Relaxed point defects in AgNaSnMgO4 (P21/c)

Each is one defect in a periodic cell, named by the atoms that it adds and removes. Nearby atoms may have rearranged, and its site needn't be the most stable one. Unless it was free, the lattice is the bulk crystal's, which may come from another functional.

Pd in place of one Ag atom (Ag31Mg32Na32O128PdSn32, atomic moments summing to 0.9 μB), loosely relaxed in r2SCAN+rVV10:
256
Lattice="-11.5597 0 10.7835 -11.6703 0 -10.781 0.0553 -12.4617 10.7822" pbc="T T T"
Ag -11.667 -3.895 -6.748
O -13.733 -0.807 -6.725
Ag -11.631 -0.78 -6.726
O -9.56 -0.766 -6.72
O -15.875 -0.822 -4.923
Mg -8.527 -0.819 -4.931
O -13.723 -5.465 -4.059
Ag -11.653 -5.45 -4.053
O -9.551 -5.424 -4.053
O -13.719 -2.306 -4.029
Ag -11.617 -2.331 -4.023
O -9.547 -2.35 -4.024
Mg -14.742 -3.934 -3.151
O -7.395 -3.938 -3.159
O -18.996 -0.749 -3.133
Sn -14.761 -0.72 -3.134
O -7.38 -0.749 -3.132
Sn -8.496 -5.51 -2.254
O -15.861 -2.292 -2.228
Mg -8.514 -2.296 -2.236
Ag -11.64 -10.126 -1.358
Na -17.395 -3.902 -1.378
O -13.708 -3.878 -1.362
Ag -11.639 -3.891 -1.356
O -9.538 -3.922 -1.357
Na -5.779 -3.902 -1.379
O -13.707 -7.038 -1.335
Ag -11.604 -7.012 -1.336
O -9.533 -6.997 -1.33
Na -17.46 -0.784 -1.312
O -13.707 -0.805 -1.332
O -9.533 -0.766 -1.327
Na -5.847 -0.786 -1.312
Ag -11.604 -0.745 -1.276
Mg -14.729 -5.41 -0.457
O -7.381 -5.408 -0.465
O -18.981 -2.367 -0.437
Sn -14.748 -2.393 -0.439
O -7.367 -2.367 -0.439
Sn -3.133 -2.394 -0.44
O -15.862 -3.862 0.442
O -4.247 -3.864 0.44
Sn -20.096 -3.837 0.443
Sn -8.481 -3.836 0.442
O -15.848 -7.052 0.467
Mg -8.5 -7.05 0.459
Mg -20.115 -0.82 0.46
O -15.842 -0.816 0.468
Mg -8.502 -0.818 0.46
O -4.233 -0.822 0.466
O -13.696 -11.696 1.333
Ag -11.625 -11.681 1.338
O -9.523 -11.655 1.338
O -13.696 -5.464 1.332
Na -17.382 -5.444 1.317
Ag -11.625 -5.442 1.338
O -9.523 -5.422 1.337
Na -5.768 -5.445 1.315
Ag -11.59 -8.565 1.36
O -9.519 -8.581 1.366
O -13.692 -8.538 1.36
O -21.134 -2.35 1.367
Na -17.447 -2.327 1.383
O -13.69 -2.306 1.36
Ag -11.585 -2.276 1.359
O -9.516 -2.348 1.367
Na -5.834 -2.328 1.38
O -2.077 -2.308 1.359
Mg -14.715 -10.165 2.239
O -7.368 -10.169 2.232
O -18.983 -3.938 2.233
Mg -14.714 -3.934 2.239
O -7.367 -3.937 2.232
Mg -3.1 -3.935 2.238
O -18.968 -6.98 2.259
Sn -14.734 -6.951 2.256
O -7.353 -6.979 2.257
O -18.968 -0.748 2.259
Sn -14.728 -0.719 2.255
O -7.355 -0.746 2.255
Sn -3.118 -0.721 2.256
Sn -8.468 -11.741 3.138
Sn -20.083 -5.51 3.139
O -15.848 -5.481 3.136
Sn -8.468 -5.51 3.138
O -4.233 -5.483 3.135
O -15.834 -8.524 3.162
Mg -8.486 -8.527 3.155
Mg -20.101 -2.296 3.156
O -15.831 -2.292 3.161
Mg -8.484 -2.296 3.155
O -4.219 -2.293 3.161
O -9.509 -10.155 4.035
Na -17.369 -10.134 4.012
O -13.682 -10.111 4.029
Ag -11.612 -10.127 4.034
Na -5.751 -10.133 4.01
O -21.124 -3.923 4.035
Na -17.367 -3.901 4.013
O -13.68 -3.879 4.027
Ag -11.61 -3.89 4.03
O -9.509 -3.922 4.033
Na -5.752 -3.902 4.012
O -2.067 -3.881 4.027
Ag -11.576 -0.755 4.011
Na -17.434 -7.017 4.079
O -13.678 -7.038 4.056
Ag -11.576 -7.012 4.056
O -9.505 -6.996 4.062
Na -5.82 -7.017 4.077
Na -17.432 -0.785 4.076
O -13.678 -0.805 4.055
O -9.505 -0.767 4.061
Na -5.82 -0.785 4.076
Mg -14.701 -11.642 4.935
O -7.353 -11.64 4.928
Sn -3.105 -8.625 4.949
O -18.969 -5.409 4.928
Mg -14.701 -5.411 4.934
O -7.354 -5.408 4.927
Mg -3.086 -5.411 4.933
O -18.955 -8.599 4.953
Sn -14.72 -8.625 4.952
O -7.34 -8.598 4.954
O -18.955 -2.367 4.955
Sn -14.72 -2.394 4.951
O -7.339 -2.367 4.953
Sn -3.104 -2.394 4.951
Sn -20.07 -10.069 5.832
O -15.834 -10.095 5.832
Sn -8.454 -10.068 5.834
O -4.219 -10.095 5.829
O -15.834 -3.863 5.831
O -4.219 -3.864 5.831
Sn -20.069 -3.836 5.835
Sn -8.454 -3.836 5.833
Mg -8.472 -0.82 5.85
Mg -20.088 -7.051 5.851
O -15.82 -7.053 5.859
Mg -8.473 -7.051 5.851
O -4.205 -7.053 5.856
O -15.82 -0.821 5.856
Na -17.356 -11.676 6.706
O -13.666 -11.696 6.725
Ag -11.597 -11.681 6.735
O -9.495 -11.655 6.732
Na -5.74 -11.675 6.707
O -2.05 -8.539 6.748
O -13.668 -5.465 6.724
Ag -11.598 -5.45 6.729
Na -17.355 -5.444 6.708
O -9.496 -5.424 6.729
Na -5.74 -5.445 6.706
O -13.664 -2.307 6.749
Ag -11.562 -2.331 6.744
O -21.108 -8.582 6.756
Na -17.422 -8.56 6.773
Ag -11.562 -8.572 6.76
O -9.492 -8.582 6.759
Na -5.806 -8.56 6.772
O -13.665 -8.539 6.753
Na -17.421 -2.329 6.773
O -9.492 -2.35 6.756
Na -5.806 -2.329 6.772
O -18.956 -10.169 7.623
Mg -14.687 -10.166 7.63
O -7.34 -10.169 7.625
Mg -3.073 -10.165 7.628
O -18.941 -6.98 7.649
Sn -14.705 -6.952 7.648
O -7.326 -6.98 7.649
Sn -3.091 -6.952 7.646
Mg -14.687 -3.934 7.63
O -7.34 -3.938 7.623
Sn -14.706 -0.721 7.647
Sn -20.055 -11.741 8.529
O -15.821 -11.712 8.527
Sn -8.438 -11.741 8.531
O -4.206 -11.713 8.525
Mg -20.074 -8.527 8.546
Mg -8.46 -8.528 8.547
O -15.82 -5.483 8.527
Sn -8.441 -5.511 8.529
O -4.205 -5.482 8.526
Mg -8.459 -2.296 8.545
O -15.807 -8.525 8.554
O -4.191 -8.524 8.551
O -15.806 -2.293 8.552
O -21.097 -10.154 9.425
O -9.483 -10.156 9.426
Na -17.339 -10.134 9.405
O -13.656 -10.112 9.42
Na -5.726 -10.133 9.405
O -2.04 -10.111 9.417
O -13.651 -7.04 9.449
Ag -11.549 -7.016 9.449
O -13.655 -3.881 9.419
Ag -11.584 -3.896 9.425
O -9.482 -3.924 9.425
O -13.651 -0.807 9.446
Ag -11.548 -0.782 9.447
Ag -11.587 -10.158 9.479
Na -17.407 -7.017 9.469
O -9.48 -6.997 9.454
Na -5.792 -7.018 9.469
O -9.478 -0.766 9.452
O -18.941 -11.64 10.319
Mg -14.67 -11.643 10.327
O -7.328 -11.642 10.322
Mg -3.059 -11.642 10.325
O -18.926 -8.598 10.345
Sn -14.694 -8.626 10.344
O -7.315 -8.599 10.345
Sn -3.078 -8.625 10.342
Mg -14.674 -5.412 10.326
O -7.326 -5.409 10.318
Sn -20.042 -10.068 11.225
O -15.802 -10.1 11.225
Sn -8.429 -10.07 11.225
O -4.192 -10.095 11.222
O -15.794 -7.054 11.249
Mg -8.445 -7.051 11.241
Na -17.326 -11.676 12.098
O -13.614 -11.696 12.117
Pd -11.571 -11.681 12.133
O -9.487 -11.653 12.122
Na -5.713 -11.675 12.098
Ag -11.536 -8.625 12.145
O -9.465 -8.582 12.149
O -13.638 -8.541 12.142
O -13.641 -5.467 12.115
Ag -11.57 -5.46 12.121
O -9.467 -5.425 12.12
Ag -11.534 -2.336 12.142
Na -17.394 -8.561 12.164
Na -5.78 -8.561 12.162
Mg -14.655 -10.165 13.02
O -7.316 -10.171 13.012
Sn -14.679 -6.953 13.038
O -15.787 -11.711 13.912
Sn -8.415 -11.741 13.917
O -4.178 -11.713 13.918
O -15.78 -8.523 13.944
Mg -8.431 -8.527 13.937
Ag -11.559 -10.155 14.767
O -9.454 -10.155 14.813
O -13.629 -10.113 14.808
O -13.621 -7.039 14.837
Ag -11.52 -7.016 14.834
O -9.451 -6.998 14.844
Mg -14.647 -11.642 15.716
O -7.301 -11.64 15.708
O -13.613 -11.695 17.503
Ag -11.543 -11.683 17.505
O -9.442 -11.655 17.509
Ag -11.508 -8.57 17.526
